Relaxed surfaces of N10Ti5MgAl4 (P3m1)

Miller indices refer to the conventional cell with roughly a = 3.0 Å, c = 24.8 Å. A slab's termination, or an adsorbate's site, needn't be the most stable one. Unless it was free, the lattice is the bulk crystal's, which may come from another functional.

A (0001) slab (8 Al, 2 Mg, 20 N and 10 Ti atoms), relaxed in r2SCAN with the first 26 atoms held:
40
Lattice="3.0376 0 0 0 5.2613 0 0 0 39.5628" pbc="T T F"
Al 0 0 12.188
Al 1.519 2.631 12.188
N 0 0 14.059
N 1.519 2.631 14.059
Al 0 1.754 14.716
Al 1.519 4.384 14.716
N 0 1.754 16.587
N 1.519 4.384 16.587
Al 0 0 17.243
Al 1.519 2.631 17.243
N 0 0 19.106
N 1.519 2.631 19.106
Ti 0 1.754 20.11
Ti 1.519 4.384 20.11
N 1.519 0.877 21.374
N 0 3.508 21.374
Ti 0 0 22.6
Ti 1.519 2.631 22.6
N 0 1.754 23.802
N 1.519 4.384 23.802
Ti 1.519 0.877 24.987
Ti 0 3.508 24.987
N 0 0 26.202
N 1.519 2.631 26.202
Ti 0 1.754 27.433
Ti 1.519 4.384 27.433
Mg 1.519 1.007 7.687
N 0 0.073 8.91
N 1.519 2.57 9.061
Al 1.519 4.337 9.571
Al 0 1.796 9.759
N 1.519 4.388 11.499
N 0 1.751 11.604
N 0 3.524 28.619
N 1.519 0.865 28.657
Ti 1.519 2.599 29.837
Ti 0 0.069 30.025
N 0 1.805 30.884
N 1.519 4.344 31.026
Mg 0 3.447 32.177

A (0001) slab (4 Al, 1 Mg, 10 N and 5 Ti atoms), relaxed in r2SCAN with the first 12 atoms held:
20
Lattice="3.0376 0 0 -1.5188 2.6307 0 0 0 37.7006" pbc="T T F"
N 0 1.754 12.046
Ti 1.519 0.877 13.232
N 0 0 14.446
Ti 0 1.754 15.678
N 1.519 0.877 16.875
Ti 0 0 18.061
N 0 1.754 19.266
Mg 1.519 0.877 20.457
N 0 0 22.051
Al 0 1.754 22.772
N 0 1.754 24.64
Al 0 0 25.295
N 0 0 7.43
Ti 0 1.754 8.154
N 1.519 0.877 9.699
Ti 0 0 10.805
N 0 0 27.173
Al 0 1.754 27.821
N 0 1.754 29.709
Al 0 0 30.403

A (01-13) slab (20 Al, 5 Mg, 50 N and 25 Ti atoms), relaxed in r2SCAN with the first 42 atoms held:
100
Lattice="3.0376 0 0 -1.5188 26.0853 0 0 0 28.4215" pbc="T T F"
Ti 1.519 12.623 11.632
N 1.519 6.359 11.78
Al 0 20.314 11.95
Al 1.519 22.989 12.021
N 0 14.037 12.103
Ti 0 7.754 12.257
N 0 1.618 12.365
Mg 1.519 15.437 12.578
N 1.519 9.177 12.725
Ti 1.519 2.841 12.897
N 0 17.222 12.932
Al 1.519 25.928 12.928
N 1.519 19.955 12.984
Ti 0 10.616 13.188
N 0 4.311 13.35
Al 1.519 18.174 13.549
N 1.519 12.023 13.662
Ti 1.519 5.745 13.815
N 1.519 22.892 13.892
N 0 25.568 13.963
Ti 0 13.419 14.139
N 0 7.155 14.287
Al 1.519 21.11 14.458
Al 0 23.785 14.529
N 1.519 14.833 14.61
Ti 1.519 8.55 14.764
N 1.519 2.414 14.872
Mg 0 16.233 15.086
N 0 9.973 15.233
Al 1.519 0.639 15.436
Ti 0 3.637 15.404
N 1.519 18.017 15.439
N 0 20.751 15.492
Ti 1.519 11.412 15.696
N 1.519 5.107 15.857
Al 0 18.97 16.057
N 0 12.819 16.169
Ti 0 6.541 16.322
N 0 23.688 16.399
N 0 0.278 16.47
Ti 1.519 14.214 16.646
N 1.519 7.951 16.794
N 0 0.253 7.315
Ti 1.519 1.326 7.963
Al 1.519 24.713 8.035
N 0 2.83 8.392
N 1.519 10.649 8.849
N 1.519 21.302 8.836
N 0 24.032 8.824
Ti 1.519 4.174 8.966
N 0 5.591 9.26
Ti 0 11.844 9.259
Al 0 22.16 9.351
Al 1.519 19.705 9.566
N 1.519 13.239 9.661
N 1.519 0.811 9.824
Ti 1.519 6.914 9.878
Mg 0 14.738 10.057
N 0 8.33 10.232
Ti 0 2.092 10.427
N 0 19.108 10.411
Al 0 25.141 10.437
Ti 1.519 9.747 10.479
N 1.519 16.302 10.515
N 1.519 3.52 10.848
Al 0 17.257 10.96
N 0 11.198 11.134
Ti 0 4.929 11.341
N 0 22.116 11.34
N 1.519 24.775 11.433
Al 0 21.907 17.004
Al 1.519 24.588 17.035
N 0 15.621 17.121
Ti 0 9.335 17.205
N 0 3.268 17.421
Mg 1.519 17.037 17.555
N 1.519 10.739 17.7
Ti 1.519 4.546 17.757
Al 0 1.487 18.05
N 0 18.812 17.958
N 1.519 21.562 18.04
Ti 0 12.193 18.151
N 0 5.902 18.38
Al 1.519 19.772 18.543
Ti 1.519 7.347 18.687
N 1.519 13.604 18.666
N 1.519 1.076 18.98
N 1.519 24.463 19.016
Ti 0 15.092 19.133
N 0 8.672 19.29
Al 0 25.456 19.339
Ti 1.519 10.094 19.576
N 1.519 16.39 19.605
Al 1.519 22.674 19.666
Mg 0 17.752 20.07
N 0 11.463 20.222
Ti 1.519 12.758 20.451
N 1.519 19.487 20.498
N 0 22.229 20.577
Al 0 20.505 20.876

A (01-12) slab (16 Al, 4 Mg, 40 N and 20 Ti atoms), relaxed in r2SCAN with the first 31 atoms held:
80
Lattice="3.0376 0 0 0 25.4134 0 0 0 25.4897" pbc="T T F"
Ti 0 1.736 10.83
N 1.519 12.956 11.144
N 1.519 21.047 11.225
N 0 8.058 11.284
N 1.519 3.154 11.426
Al 1.519 19.217 11.612
N 0 23.702 11.559
Mg 0 14.302 11.756
Ti 1.519 9.445 11.887
Al 0 21.872 11.947
Ti 0 4.535 12.03
N 1.519 16.043 12.284
N 0 10.798 12.497
N 1.519 5.892 12.639
N 0 18.758 12.606
N 0 1.116 12.754
Al 0 16.93 12.992
Ti 1.519 12.139 13.11
Al 0 24.707 13.139
Ti 0 7.233 13.252
Ti 1.519 2.281 13.403
N 0 13.5 13.718
N 0 21.592 13.798
N 1.519 8.603 13.858
N 0 3.698 14
N 1.519 24.247 14.133
Al 0 19.762 14.186
Mg 1.519 14.847 14.329
Ti 0 9.989 14.461
Al 1.519 22.416 14.52
Ti 1.519 5.08 14.604
N 0 0.151 7.573
N 0 9.955 7.608
N 1.519 5.036 7.748
Ti 1.519 11.062 8.119
Al 0 23.888 8.146
Ti 1.519 1.162 8.314
Ti 0 6.075 8.252
N 0 20.484 8.633
N 0 12.45 8.668
N 1.519 7.565 8.801
N 0 2.58 8.919
N 1.519 23.17 8.899
Ti 0 8.871 9.154
Mg 1.519 13.896 9.153
Al 0 18.821 9.182
Al 1.519 21.277 9.24
Ti 1.519 3.935 9.348
N 0 15.376 9.792
N 1.519 10.275 9.939
N 1.519 18.158 9.967
N 1.519 0.523 10.142
N 0 5.33 10.095
Al 1.519 16.279 10.335
Ti 0 11.722 10.539
Al 1.519 24.141 10.593
Ti 1.519 6.737 10.738
N 0 16.592 14.884
N 1.519 11.366 15.074
N 0 6.44 15.21
N 1.519 19.32 15.193
N 1.519 1.685 15.366
Al 1.519 17.493 15.541
Ti 0 12.792 15.68
Ti 0 2.911 15.807
Ti 1.519 7.856 15.764
Al 1.519 25.277 15.829
N 1.519 14.026 16.288
N 0 9.152 16.456
N 1.519 22.101 16.471
N 1.519 4.247 16.61
N 0 24.78 16.714
Ti 1.519 10.422 16.805
Ti 0 5.499 16.939
Mg 0 15.347 16.879
Al 1.519 20.257 16.922
Al 0 23.048 16.901
N 1.519 17.014 17.471
N 0 19.734 17.79
Al 0 17.991 17.938

A (01-17) slab (20 Al, 5 Mg, 50 N and 25 Ti atoms), relaxed in r2SCAN with the first 60 atoms held:
100
Lattice="3.0376 0 0 -1.5188 30.9395 0 0 0 29.5294" pbc="T T F"
N 1.519 7.29 11.632
Ti 0 8.802 11.604
N 1.519 10.286 11.596
Ti 0 11.761 11.595
N 1.519 13.251 11.582
Mg 0 14.73 11.578
N 0 29.396 11.628
N 1.519 1.323 11.687
Ti 0 2.83 11.662
N 1.519 4.318 11.651
Ti 0 5.792 11.65
N 0 26.328 11.718
Ti 1.519 30.725 11.734
N 1.519 23.774 12.518
N 1.519 20.701 12.611
Al 0 27.899 12.736
Al 0 24.825 12.831
N 0 18.098 13.448
Al 1.519 22.271 13.631
N 0 0.022 13.742
N 0 8.856 13.746
Ti 1.519 10.367 13.718
N 0 11.852 13.71
Ti 1.519 13.326 13.709
N 0 14.817 13.696
Mg 1.519 16.296 13.692
Al 1.519 19.2 13.723
Ti 1.519 1.351 13.848
N 0 2.889 13.801
Ti 1.519 4.396 13.776
N 0 5.883 13.765
Ti 1.519 7.358 13.764
N 1.519 27.894 13.832
N 0 25.34 14.632
N 0 22.267 14.725
Al 1.519 26.39 14.945
Al 1.519 29.465 14.85
N 1.519 19.664 15.562
Al 0 23.837 15.745
Ti 0 11.933 15.832
N 1.519 13.417 15.824
Ti 0 14.892 15.823
N 1.519 16.383 15.81
Mg 0 17.861 15.806
Al 0 20.765 15.837
N 1.519 1.588 15.856
N 1.519 4.455 15.915
Ti 0 5.962 15.89
N 1.519 7.449 15.879
Ti 0 8.924 15.878
N 1.519 10.421 15.86
N 0 29.459 15.946
Ti 0 2.917 15.962
N 1.519 26.906 16.746
N 1.519 23.833 16.839
Al 1.519 0.091 16.964
Al 0 27.956 17.059
N 0 21.23 17.676
Al 1.519 25.403 17.859
Al 1.519 22.331 17.951
Mg 0 11.486 7.266
N 0 26.487 7.329
N 1.519 1.272 7.421
N 1.519 4.222 7.402
N 1.519 7.153 7.368
N 1.519 10.04 7.371
Ti 0 8.615 7.536
N 0 29.296 7.489
Ti 0 2.753 7.581
Ti 0 5.694 7.553
Ti 1.519 27.697 7.577
Ti 1.519 30.753 7.593
Al 0 25.157 8.535
Mg 1.519 13.177 9.415
N 0 5.74 9.544
Ti 1.519 7.238 9.54
N 0 8.719 9.519
Ti 1.519 10.214 9.48
N 0 11.685 9.454
N 1.519 24.787 9.488
N 1.519 27.829 9.5
Ti 1.519 1.288 9.591
N 0 2.781 9.563
Ti 1.519 4.257 9.573
N 1.519 30.728 9.577
Ti 0 29.221 9.652
N 0 22.2 10.385
Al 1.519 23.163 10.632
Al 1.519 26.34 10.664
Al 0 20.925 11.61
N 0 0.169 17.975
N 0 25.588 18.934
N 0 28.618 18.87
Al 1.519 29.615 18.924
N 1.519 23.215 19.592
Al 0 27.131 20.098
Al 0 24.03 20.168
N 1.519 27.218 21.096
N 0 24.748 21.896
Al 1.519 25.66 21.991
